Relaxed crystal structures

TaFeIr2 (P4/mmm), relaxed in r2SCAN:
{"group": "P4/mmm", "cell": {"a": 3.955, "c": 3.686}, "sites": [["Ta", "1a", 0, 0, 0], ["Fe", "1c", 0.5, 0.5, 0], ["Ir", "2e", 0, 0.5, 0.5]]}
